Relaxed structures from a DFT study of the reaction O-H* + SiHCl3 → O-SiHCl2* + HCl (first ligand exchange) on hydroxylated α-Al2O3(0001), with 15.3 bridging OH per nm²

They can include metastable forms and reference structures, such as a clean host or a free molecule. Learned potentials proposed many of the starting structures, and made any amorphous part.

A slab (Al49Cl2H21O84Si), relaxed in r2SCAN+rVV10 with the first 35 atoms held:
157
Lattice="12.5758 0 0 -6.2879 10.891 0 0 0 25" pbc="T T F"
Al 0.001 0 6
Al 8.085 1.556 6
Al 3.594 3.112 6
Al -0.897 4.668 6
Al 7.187 6.224 6
Al 2.696 7.78 6
Al -1.796 9.335 6
O 11.002 0.59 6.137
O 1.299 1.069 6.137
O 3.871 1.453 6.137
O 6.511 2.146 6.137
O 9.383 2.625 6.137
O -0.621 3.009 6.137
O 2.019 3.702 6.137
O 4.892 4.181 6.137
O 7.464 4.565 6.137
O -2.472 5.258 6.137
O 0.401 5.737 6.137
O 2.972 6.121 6.137
O 5.612 6.814 6.137
O -4.091 7.293 6.137
O -1.519 7.677 6.137
O 1.121 8.369 6.137
O 3.994 8.848 6.137
O 6.565 9.233 6.137
O -3.37 9.925 6.137
O -0.498 10.404 6.137
O 2.074 10.789 6.137
Al 5.391 1.038 7.002
Al 0.899 2.594 7.002
Al 8.984 4.149 7.002
Al 4.492 5.705 7.002
Al 0.001 7.261 7.002
Al -4.491 8.817 7.002
Al 3.594 10.373 7.002
Al 2.696 0.518 7.278
Al 10.779 2.074 7.28
Al 6.289 3.631 7.28
Al 1.797 5.188 7.281
Al -2.694 6.742 7.281
Al 5.39 8.3 7.282
Al 0.9 9.855 7.281
O 4.278 0.064 8.277
O 6.79 0.561 8.277
O 9.597 0.936 8.277
O -0.214 1.622 8.278
O 2.299 2.113 8.272
O 5.106 2.489 8.278
O 7.867 3.18 8.282
O 10.38 3.671 8.276
O 0.616 4.047 8.28
O 3.375 4.736 8.285
O 5.888 5.226 8.277
O 8.698 5.6 8.279
O -1.109 6.286 8.283
O 1.404 6.782 8.285
O 4.201 7.152 8.289
O 6.969 7.846 8.276
O -3.09 8.338 8.273
O -0.278 8.709 8.279
O 2.475 9.403 8.281
O 4.991 9.895 8.275
O -4.773 10.269 8.275
Al 3.595 3.107 9.142
Al -0.899 4.662 9.148
Al 7.183 6.225 9.146
Al -1.791 9.331 9.148
Al 8.088 1.556 9.155
Al 2.693 7.789 9.163
Al -6.287 10.889 9.152
Al 5.394 1.032 9.609
Al 0.892 2.587 9.605
Al 8.978 4.153 9.612
Al 4.487 5.71 9.616
Al 0.005 7.261 9.615
Al -4.49 8.82 9.605
Al 3.592 10.38 9.615
O 6.57 9.467 10.45
O 8.36 0.128 10.461
O 11.19 0.489 10.46
O 1.117 0.965 10.464
O 3.871 1.666 10.459
O 6.692 2.037 10.467
O 9.193 2.528 10.469
O -0.626 3.239 10.452
O 2.209 3.572 10.453
O 4.701 4.075 10.468
O 7.456 4.794 10.47
O -2.285 5.15 10.464
O 0.232 5.642 10.489
O 2.957 6.329 10.508
O 5.799 6.707 10.461
O 8.303 7.188 10.453
O -1.521 7.894 10.455
O 1.315 8.239 10.486
O 3.805 8.742 10.455
O -3.18 9.808 10.46
O -0.677 10.294 10.459
Al 2.699 0.5 11.386
Al 10.78 2.082 11.388
Al 6.284 3.634 11.38
Al 1.813 5.145 11.376
Al -2.698 6.742 11.382
Al 5.405 8.332 11.382
Al 0.912 9.851 11.389
Al -0.014 0.035 11.73
Al 8.057 1.585 11.732
Al 3.571 3.086 11.708
Al -0.918 4.697 11.72
Al 7.171 6.262 11.71
Al 2.711 7.794 11.749
Al -1.808 9.351 11.715
O 0.636 4.219 12.526
O -0.266 8.864 12.537
O 6.933 0.445 12.608
H 4.84 0.579 12.646
O 9.602 1.124 12.567
O -0.417 1.561 12.621
O 2.442 1.98 12.605
H 0.34 2.169 12.626
O 5.118 2.666 12.56
O 7.643 3.122 12.623
O -2.04 3.573 12.606
O 3.153 4.598 12.623
O 5.992 5.165 12.618
O 8.698 5.767 12.565
O -1.318 6.221 12.622
H -0.625 6.901 12.603
O 4.267 7.462 12.576
O 6.786 7.784 12.601
O -2.938 8.223 12.6
H 7.536 8.4 12.639
O 2.281 9.33 12.608
O 5.129 9.82 12.57
H 3.046 9.93 12.648
O -4.761 10.428 12.556
O -2.211 10.868 12.621
H 8.398 3.734 12.65
H 3.967 5.115 12.651
O 1.662 6.703 12.824
H 4.661 6.732 13.051
H 7.294 0.149 13.448
H 2.819 1.699 13.442
H -1.676 3.289 13.447
H -2.571 7.959 13.447
H 5.347 9.461 13.432
H 9.782 1.326 13.484
H 5.294 2.856 13.481
H 0.828 4.307 13.459
H 6.37 4.875 13.454
H 8.862 6.032 13.47
H -0.095 9.033 13.466
H -4.593 10.638 13.474
Si 1.669 6.531 14.413
H 0.965 5.317 14.858
Cl 3.487 6.454 15.371
Cl 0.665 8.049 15.408

A slab (Al49Cl2H21O84Si), relaxed in r2SCAN+rVV10 with the first 35 atoms held:
157
Lattice="12.5758 0 0 -6.2879 10.891 0 0 0 25" pbc="T T F"
Al 0.001 0 6
Al 8.085 1.556 6
Al 3.594 3.112 6
Al -0.897 4.668 6
Al 7.187 6.224 6
Al 2.696 7.78 6
Al -1.796 9.335 6
O 11.002 0.59 6.137
O 1.299 1.069 6.137
O 3.871 1.453 6.137
O 6.511 2.146 6.137
O 9.383 2.625 6.137
O -0.621 3.009 6.137
O 2.019 3.702 6.137
O 4.892 4.181 6.137
O 7.464 4.565 6.137
O -2.472 5.258 6.137
O 0.401 5.737 6.137
O 2.972 6.121 6.137
O 5.612 6.814 6.137
O -4.091 7.293 6.137
O -1.519 7.677 6.137
O 1.121 8.369 6.137
O 3.994 8.848 6.137
O 6.565 9.233 6.137
O -3.37 9.925 6.137
O -0.498 10.404 6.137
O 2.074 10.788 6.137
Al 5.39 1.038 7.002
Al 0.899 2.594 7.002
Al 8.984 4.149 7.002
Al 4.492 5.705 7.002
Al 0.001 7.261 7.002
Al -4.49 8.817 7.002
Al 3.594 10.373 7.002
Al 2.696 0.518 7.28
Al 10.779 2.075 7.28
Al 6.29 3.631 7.28
Al 1.797 5.189 7.282
Al -2.694 6.742 7.281
Al 5.391 8.298 7.281
Al 0.899 9.855 7.281
O 4.274 0.067 8.281
O 6.788 0.56 8.278
O 9.598 0.933 8.278
O -0.215 1.622 8.279
O 2.297 2.116 8.279
O 5.105 2.488 8.279
O 7.87 3.176 8.28
O 10.385 3.669 8.276
O 0.616 4.047 8.283
O 3.374 4.736 8.285
O 5.89 5.224 8.273
O 8.702 5.599 8.277
O -1.11 6.288 8.282
O 1.4 6.785 8.282
O 4.204 7.153 8.284
O 6.972 7.844 8.277
O -3.092 8.34 8.274
O -0.28 8.713 8.28
O 2.476 9.402 8.28
O 4.992 9.894 8.274
O -4.775 10.27 8.278
Al 3.595 3.112 9.145
Al 7.189 6.218 9.147
Al 6.287 10.89 9.147
Al 8.086 1.554 9.154
Al -0.898 4.667 9.153
Al 2.693 7.784 9.158
Al -1.794 9.334 9.152
Al 5.389 1.038 9.613
Al 0.896 2.594 9.607
Al 8.986 4.146 9.612
Al 4.489 5.709 9.612
Al 0 7.268 9.617
Al -4.491 8.814 9.607
Al 3.588 10.374 9.611
O 5.808 6.695 10.449
O 8.359 0.123 10.463
O 11.186 0.475 10.464
O 1.107 0.966 10.47
O 3.863 1.68 10.471
O 6.695 2.034 10.467
O 9.203 2.519 10.469
O -0.615 3.227 10.466
O 2.205 3.589 10.47
O 4.712 4.074 10.457
O 7.467 4.784 10.46
O -2.276 5.138 10.46
O 0.23 5.649 10.487
O 2.955 6.348 10.483
O 8.304 7.184 10.459
O -1.527 7.903 10.454
O 1.309 8.253 10.485
O 3.808 8.742 10.454
O 6.563 9.452 10.454
O -3.19 9.816 10.463
O -0.688 10.302 10.465
Al 2.686 0.517 11.375
Al 10.787 2.072 11.392
Al 6.299 3.628 11.388
Al 1.816 5.191 11.387
Al -2.693 6.737 11.378
Al 5.4 8.285 11.377
Al 0.899 9.858 11.397
Al 8.068 1.575 11.728
Al 3.593 3.137 11.708
Al -0.899 4.683 11.726
Al 7.172 6.238 11.718
Al 2.696 7.817 11.74
Al -1.826 9.365 11.724
Al 6.25 10.874 11.717
O 4.254 7.312 12.501
O -0.28 8.887 12.541
O 4.046 0.01 12.618
O 6.932 0.45 12.603
H 4.807 0.615 12.649
O 9.613 1.104 12.569
O -0.428 1.498 12.641
H 0.413 1.97 12.642
O 2.395 2.061 12.622
O 5.11 2.651 12.57
O 7.664 3.098 12.626
O -2.011 3.552 12.613
O 0.653 4.351 12.601
O 3.197 4.662 12.601
O 6.038 5.11 12.596
H 3.95 5.277 12.621
O 8.712 5.759 12.558
O -1.326 6.215 12.597
H -0.627 6.887 12.611
O 6.778 7.761 12.614
O -2.943 8.226 12.609
H 7.54 8.362 12.639
O 2.277 9.334 12.625
O 5.127 9.758 12.593
O -4.766 10.449 12.551
H 8.409 3.722 12.653
H 3.026 9.952 12.665
O 1.639 6.719 12.792
H 1.064 3.549 12.933
H 6.395 4.852 13.449
H 4.415 7.417 13.44
H -2.561 7.95 13.446
H 5.448 9.469 13.45
H 7.268 0.164 13.455
H 9.773 1.342 13.482
H 2.773 1.759 13.453
H 5.276 2.908 13.477
H -1.643 3.301 13.464
H 8.89 6.002 13.466
H -0.109 8.998 13.478
H -4.575 10.592 13.477
Si 1.621 6.416 14.366
H 1.444 5.05 14.838
Cl 0.113 7.498 15.317
Cl 3.315 7.081 15.386

A slab (Al49Cl2H21O84Si), relaxed in r2SCAN+rVV10 with the first 35 atoms held:
157
Lattice="12.5758 0 0 -6.2879 10.891 0 0 0 25" pbc="T T F"
Al 0.001 0 6
Al 8.085 1.556 6
Al 3.594 3.112 6
Al -0.897 4.668 6
Al 7.187 6.224 6
Al 2.696 7.78 6
Al -1.796 9.335 6
O 11.002 0.59 6.137
O 1.299 1.069 6.137
O 3.871 1.453 6.137
O 6.511 2.146 6.137
O 9.383 2.625 6.137
O -0.621 3.009 6.137
O 2.019 3.702 6.137
O 4.892 4.181 6.137
O 7.464 4.565 6.137
O -2.472 5.258 6.137
O 0.401 5.737 6.137
O 2.972 6.121 6.137
O 5.612 6.814 6.137
O -4.091 7.293 6.137
O -1.519 7.677 6.137
O 1.121 8.369 6.137
O 3.994 8.848 6.137
O 6.565 9.233 6.137
O -3.37 9.925 6.137
O -0.498 10.404 6.137
O 2.074 10.789 6.137
Al 5.391 1.038 7.002
Al 0.899 2.594 7.002
Al 8.984 4.149 7.002
Al 4.492 5.705 7.002
Al 0.001 7.261 7.002
Al -4.491 8.817 7.002
Al 3.594 10.373 7.002
Al 2.695 0.518 7.283
Al 10.78 2.073 7.281
Al 6.29 3.631 7.28
Al 1.798 5.187 7.282
Al -2.695 6.743 7.277
Al 5.389 8.299 7.283
Al 0.9 9.855 7.279
O 4.276 0.069 8.281
O 6.789 0.56 8.277
O 9.599 0.933 8.277
O -0.214 1.622 8.28
O 2.297 2.122 8.292
O 5.108 2.492 8.284
O 7.87 3.175 8.277
O 10.382 3.67 8.273
O 0.621 4.044 8.286
O 3.375 4.727 8.289
O 5.885 5.22 8.281
O 8.697 5.6 8.271
O -1.116 6.289 8.273
O 1.401 6.78 8.277
O 4.202 7.15 8.282
O 6.97 7.845 8.275
O -3.091 8.34 8.273
O -0.283 8.713 8.276
O 2.478 9.401 8.275
O 4.993 9.894 8.276
O -4.774 10.271 8.278
Al -0.901 4.667 9.14
Al 7.185 6.222 9.143
Al -1.796 9.335 9.147
Al 8.089 1.552 9.15
Al 3.602 3.11 9.156
Al 2.693 7.783 9.155
Al -6.288 10.89 9.157
Al 5.395 1.037 9.613
Al 0.896 2.594 9.62
Al 8.978 4.146 9.606
Al 4.487 5.706 9.62
Al -0.001 7.268 9.603
Al -4.496 8.819 9.608
Al 3.594 10.369 9.613
O 0.196 5.631 10.446
O 8.311 7.187 10.449
O 8.361 0.12 10.46
O 11.187 0.476 10.466
O 1.113 0.967 10.47
O 3.867 1.677 10.462
O 6.698 2.038 10.464
O 9.198 2.519 10.463
O -0.628 3.23 10.459
O 2.207 3.604 10.528
O 4.686 4.077 10.502
O 7.465 4.79 10.451
O -2.295 5.145 10.456
O 2.963 6.305 10.487
O 5.803 6.706 10.453
O -1.517 7.9 10.457
O 1.314 8.249 10.455
O 3.806 8.733 10.453
O 6.565 9.46 10.458
O -3.182 9.811 10.461
O -0.678 10.298 10.466
Al 2.694 0.505 11.378
Al 10.779 2.064 11.388
Al 6.302 3.646 11.39
Al 1.739 5.198 11.375
Al -2.69 6.743 11.379
Al 5.396 8.299 11.404
Al 0.916 9.839 11.381
Al 12.551 0.009 11.738
Al 8.064 1.577 11.72
Al 3.588 3.109 11.735
Al -0.949 4.678 11.704
Al 7.192 6.26 11.704
Al 2.715 7.781 11.734
Al -1.809 9.348 11.716
O 6.942 0.44 12.616
H 4.848 0.57 12.621
O 9.6 1.1 12.566
O -0.426 1.538 12.629
O 2.462 1.973 12.616
O 5.14 2.665 12.559
O 7.655 3.099 12.626
O 10.519 3.55 12.606
O 0.592 4.226 12.562
O 6.034 5.15 12.551
O 8.718 5.763 12.555
O -1.318 6.208 12.612
O 1.553 6.655 12.559
H -0.574 6.833 12.611
O 4.245 7.377 12.598
O 6.795 7.774 12.6
O -2.937 8.222 12.6
H 7.539 8.397 12.628
O -0.268 8.87 12.565
O 2.277 9.306 12.614
O 5.119 9.778 12.584
O -4.761 10.428 12.558
O -2.209 10.869 12.622
H 0.324 2.154 12.66
H 8.405 3.716 12.672
H 4.515 6.451 12.671
H 3.043 9.904 12.657
O 3.192 4.567 12.862
H 7.359 0.142 13.429
H 2.856 1.627 13.421
H 5.483 2.603 13.448
H -1.666 3.276 13.439
H -2.56 7.939 13.436
H 5.351 9.414 13.442
H 9.775 1.34 13.475
H 0.636 4.552 13.464
H 6.283 4.936 13.452
H 8.867 6.016 13.465
H 1.655 6.546 13.505
H -0.106 9.136 13.47
H -4.6 10.627 13.48
Si 3.301 4.409 14.442
H 3.446 3.023 14.914
Cl 1.61 5.134 15.428
Cl 4.82 5.44 15.364
